Relaxed structures: ZrC on CdS(10-10)

The contact is strained to fit the semiconductor's face, in one or more orientations, and the learned potential PET-MAD chose the terminations. DFT then relaxed each cell, with the semiconductor's middle held.

A periodic cell with two interfaces (C60Cd50S57Zr72), relaxed in r2SCAN:
239
Lattice="0 6.7775 0 -16.6814 0 0 5.8277 0.9823 38.7711" pbc="T T T"
S -12.511 0.837 0.602
S -8.341 0.837 0.602
S -4.17 0.837 0.602
S 0 0.837 0.602
Cd -12.511 3.392 0.602
Cd -8.341 3.392 0.602
Cd -4.17 3.392 0.602
Cd 0 3.392 0.602
S -12.511 4.226 3.01
S -8.341 4.226 3.01
S -4.17 4.226 3.01
S 0 4.226 3.01
Cd -12.511 6.781 3.01
Cd -8.341 6.781 3.01
Cd -4.17 6.781 3.01
Cd 0 6.781 3.01
S -14.596 0.837 4.214
S -10.426 0.837 4.214
S -6.255 0.837 4.214
S -2.085 0.837 4.214
Cd -14.596 3.392 4.214
Cd -10.426 3.392 4.214
Cd -6.255 3.392 4.214
Cd -2.085 3.392 4.214
S -14.524 4.283 6.511
Cd -2.207 6.648 6.558
Cd -14.503 6.812 6.568
Cd -10.408 6.766 6.588
S -2.205 4.116 6.695
S -10.18 4.233 6.657
Cd -6.341 6.683 6.682
S -6.319 4.118 6.825
Cd -12.388 3.353 7.232
S -0.044 0.855 7.442
S -4.219 0.762 7.813
S -12.467 0.922 7.781
S -8.428 0.781 7.882
Cd -0.048 3.32 7.939
Cd -4.228 3.33 8.128
Cd -8.296 3.31 8.351
Cd 0.376 5.787 9.078
Cd -9.254 6.91 10.221
Cd -4.076 6.952 10.245
Cd -12.417 1.565 10.255
Cd -15.102 3.438 10.281
S -9.588 3.478 10.772
S -4.049 3.565 10.797
S -6.799 1.783 10.88
S -1.223 1.899 10.921
S -12.359 5.274 10.861
S -6.847 5.29 10.853
S -15.033 7.027 10.92
S -1.29 5.262 10.953
Zr -3.099 1.878 12.648
Zr -11.461 3.549 12.601
Zr -5.875 3.532 12.599
Zr -0.341 6.947 12.645
Zr -14.236 1.844 12.732
Zr -8.675 1.882 12.66
Zr -0.353 3.563 12.7
Zr -8.644 5.17 12.656
Zr -3.131 5.243 12.665
Zr -14.208 5.256 12.682
Zr -11.416 6.864 12.697
Zr -5.945 6.93 12.653
C -10.539 1.831 13.86
C -4.998 1.866 13.868
C 0.604 1.86 13.904
C -13.301 3.542 13.883
C -7.783 3.531 13.861
C -2.209 3.55 13.859
C -10.563 5.21 13.861
C -4.997 5.226 13.874
C 0.583 5.256 13.902
C -13.306 6.919 13.876
C -7.753 6.911 13.871
C -2.214 6.95 13.875
Zr -12.379 1.847 15.337
Zr -6.832 1.841 15.338
Zr -1.28 1.848 15.35
Zr -9.608 3.528 15.333
Zr -4.068 3.545 15.336
Zr -6.832 5.233 15.339
Zr -1.272 5.255 15.348
Zr -9.607 6.923 15.333
Zr -4.058 6.935 15.325
Zr 1.511 3.552 15.351
Zr -12.381 5.216 15.351
Zr 1.504 6.933 15.357
C -11.478 3.534 16.649
C -5.918 3.54 16.646
C -8.701 1.842 16.653
C 2.426 1.848 16.658
C -3.143 1.852 16.654
C -0.363 3.547 16.655
C -8.697 5.228 16.651
C -3.147 5.24 16.653
C 2.426 5.239 16.653
C -11.47 6.924 16.658
C -5.924 6.931 16.654
C -0.365 6.935 16.652
Zr -10.552 1.84 18.038
Zr -5.002 1.845 18.041
Zr 0.56 1.851 18.041
Zr -13.337 3.539 18.043
Zr -7.78 3.537 18.039
Zr -2.225 3.545 18.039
Zr -10.555 5.233 18.04
Zr -5.002 5.238 18.042
Zr 0.558 5.237 18.046
Zr -13.336 6.93 18.037
Zr -7.776 6.927 18.039
Zr -2.223 6.933 18.045
C -12.423 1.846 19.392
C -6.861 1.846 19.401
C -1.308 1.847 19.399
C -9.64 3.539 19.395
C -4.084 3.542 19.404
C 1.475 3.542 19.391
C -12.421 5.235 19.391
C -6.861 5.235 19.401
C -1.307 5.24 19.399
C -9.64 6.928 19.398
C -4.085 6.933 19.399
C 1.473 6.932 19.394
Zr 2.393 1.847 20.74
Zr -11.505 3.54 20.744
Zr 2.389 5.233 20.745
Zr -11.504 6.927 20.744
Zr -0.389 6.928 20.749
Zr -8.72 1.847 20.756
Zr -3.168 1.853 20.758
Zr -5.947 3.542 20.759
Zr -0.392 3.544 20.755
Zr -8.721 5.235 20.758
Zr -3.17 5.234 20.761
Zr -5.945 6.93 20.761
C -10.585 1.847 22.133
C 0.53 1.847 22.144
C -7.8 3.54 22.142
C -2.248 3.545 22.143
C 3.304 3.54 22.122
C -10.589 5.233 22.129
C 0.532 5.236 22.138
C -7.805 6.932 22.147
C 3.31 6.929 22.125
C -5.021 1.847 22.15
C -5.021 5.239 22.151
C -2.249 6.93 22.154
Zr -12.46 1.841 23.428
Zr -9.672 3.533 23.447
Zr 1.444 3.532 23.435
Zr -12.457 5.233 23.429
Zr -9.67 6.931 23.446
Zr 1.435 6.934 23.436
Zr -1.33 1.845 23.458
Zr -6.895 1.856 23.471
Zr -4.115 3.545 23.47
Zr -6.893 5.238 23.47
Zr -1.329 5.238 23.465
Zr -4.11 6.934 23.452
C -8.746 1.838 24.924
C -3.14 1.841 24.95
C 2.382 1.845 24.91
C -11.536 3.526 24.876
C -5.962 3.548 24.921
C -0.427 3.534 24.924
C -8.763 5.241 24.909
C 2.365 5.227 24.898
C -11.55 6.934 24.873
C -5.94 6.94 24.931
C -0.392 6.944 24.921
C -3.151 5.241 24.95
Zr -10.64 1.825 26.122
Zr -5.054 1.833 26.131
Zr -2.255 3.517 26.126
Zr 3.265 3.49 26.097
Zr -10.641 5.241 26.057
Zr 0.569 5.245 26.095
Zr -5.05 5.293 26.115
Zr 3.265 6.966 26.107
Zr 0.498 1.839 26.182
Zr -7.822 3.536 26.159
Zr -7.855 6.94 26.191
Zr -2.272 6.949 26.173
S -9.875 3.625 27.821
S -9.756 6.812 27.845
S -6.828 1.849 27.924
S 1.439 3.619 27.899
S -6.825 5.202 27.919
S 1.383 6.862 27.919
S 4.115 1.807 27.982
S -1.353 1.901 28.028
S -4.072 6.952 27.977
Cd 3.925 5.194 28.466
Cd -4.178 3.829 28.577
Cd -1.09 4.97 28.553
Cd -10.475 1.754 29.622
Cd -8.05 3.504 29.605
Cd -0.504 1.115 30.43
Cd -4.298 7.384 30.631
Cd -8.177 0.927 30.828
S -4.519 4.871 30.9
S -0.522 5.338 30.972
S 3.73 5.292 30.972
Cd 3.41 0.976 31.213
S -8.61 5.251 31.327
S -2.455 1.708 32.029
S 1.335 1.908 32.096
Cd 1.576 4.447 32.075
S -6.17 1.643 32.168
S -11.19 1.94 32.204
Cd -2.46 4.244 32.211
Cd -10.855 4.459 32.16
Cd -6.485 4.169 32.304
Cd -10.854 0.985 34.557
Cd -6.683 0.985 34.557
Cd -2.513 0.985 34.557
Cd 1.657 0.985 34.557
S -10.854 5.208 34.557
S -6.683 5.208 34.557
S -2.513 5.208 34.557
S 1.657 5.208 34.557
S -8.769 1.82 35.761
S -4.598 1.82 35.761
S -0.428 1.82 35.761
S 3.742 1.82 35.761
Cd -8.769 4.374 35.761
Cd -4.598 4.374 35.761
Cd -0.428 4.374 35.761
Cd 3.742 4.374 35.761
Cd -8.769 0.985 38.169
Cd -4.598 0.985 38.169
Cd -0.428 0.985 38.169
Cd 3.742 0.985 38.169
S -8.769 5.208 38.169
S -4.598 5.208 38.169
S -0.428 5.208 38.169
S 3.742 5.208 38.169
